Relaxed crystal structures

MgAlSbTe (P3m1), relaxed in r2SCAN+rVV10:
{"group": "P3m1", "cell": {"a": 4.413, "c": 7.396}, "sites": [["Al", "1b", "1/3", "2/3", 0], ["Te", "1b", "1/3", "2/3", 0.3622], ["Mg", "1c", "2/3", "1/3", 0.5084], ["Sb", "1c", "2/3", "1/3", 0.887]]}

AgAlSiTe4 (I-4), relaxed in r2SCAN+rVV10:
{"group": "I-4", "cell": {"a": 6.284, "c": 11.075}, "sites": [["Al", "2a", 0, 0, 0], ["Ag", "2b", 0, 0, 0.5], ["Si", "2c", 0, 0.5, 0.25], ["Te", "8g", 0.2385, 0.242, 0.1385]]}

LiAlGeTe4 (I-4), relaxed in r2SCAN+rVV10:
{"group": "I-4", "cell": {"a": 6.18, "c": 11.364}, "sites": [["Li", "2a", 0, 0, 0], ["Al", "2c", 0, 0.5, 0.25], ["Ge", "2b", 0, 0, 0.5], ["Te", "8g", 0.2254, 0.2509, 0.6369]]}

NaAlGeTe4 (I-4), relaxed in r2SCAN+rVV10:
{"group": "I-4", "cell": {"a": 6.935, "c": 9.785}, "sites": [["Na", "2a", 0, 0, 0], ["Al", "2c", 0, 0.5, 0.25], ["Ge", "2b", 0, 0, 0.5], ["Te", "8g", 0.2229, 0.2145, 0.648]]}

LiAlGeTe4 (I-4), relaxed in r2SCAN:
{"group": "I-4", "cell": {"a": 6.47, "c": 10.986}, "sites": [["Al", "2a", 0, 0, 0], ["Li", "2b", 0, 0, 0.5], ["Ge", "2c", 0, 0.5, 0.25], ["Te", "8g", 0.2358, 0.2432, 0.1317]]}

NaAlGeTe4 (I-4), relaxed in r2SCAN+rVV10:
{"group": "I-4", "cell": {"a": 7.015, "c": 9.827}, "sites": [["Al", "2a", 0, 0, 0], ["Na", "2b", 0, 0, 0.5], ["Ge", "2c", 0, 0.5, 0.25], ["Te", "8g", 0.2103, 0.237, 0.1392]]}

Li2Al2GeTe6 (C2), relaxed in r2SCAN+rVV10:
{"group": "I2", "cell": {"a": 6.249, "b": 11.468, "c": 18.8, "beta": 89.96}, "sites": [["Li", "2a", 0, 0, 0], ["Al", "2a", 0, 0.4762, 0], ["Al", "2b", 0.5, 0.2373, 0], ["Li", "2b", 0.5, 0.7359, 0], ["Li", "4c", 0.509, 0.4761, 0.1675], ["Al", "4c", 0.0087, 0.7325, 0.17], ["Ge", "4c", 0.4959, -0.0119, 0.1686], ["Te", "4c", 0.2382, 0.6076, 0.0828], ["Te", "4c", 0.77, 0.3448, 0.0819], ["Te", "4c", 0.2542, 0.1232, 0.0921], ["Te", "4c", 0.7549, 0.8623, 0.0892], ["Te", "4c", 0.7486, 0.1195, 0.2437], ["Te", "4c", 0.2814, 0.8467, 0.2506]]}

Li2Al2GeTe6 (I-42d), relaxed in r2SCAN+rVV10:
{"group": "I-42d", "cell": {"a": 5.79, "c": 40.942}, "sites": [["Ge", "4a", 0, 0, 0], ["Al", "8c", 0, 0, 0.1713], ["Li", "8c", 0, 0, 0.3306], ["Te", "16e", 0.2663, 0.2815, 0.0342], ["Te", "8d", 0.223, 0.25, 0.125]]}

Li2Al2GeTe6 (I-42d), relaxed in r2SCAN+rVV10:
{"group": "I-42d", "cell": {"a": 6.306, "c": 33.675}, "sites": [["Ge", "4a", 0, 0, 0], ["Al", "8c", 0, 0, 0.1666], ["Li", "8c", 0, 0, 0.328], ["Te", "16e", 0.7555, 0.2703, 0.0369], ["Te", "8d", 0.2518, 0.25, 0.125]]}
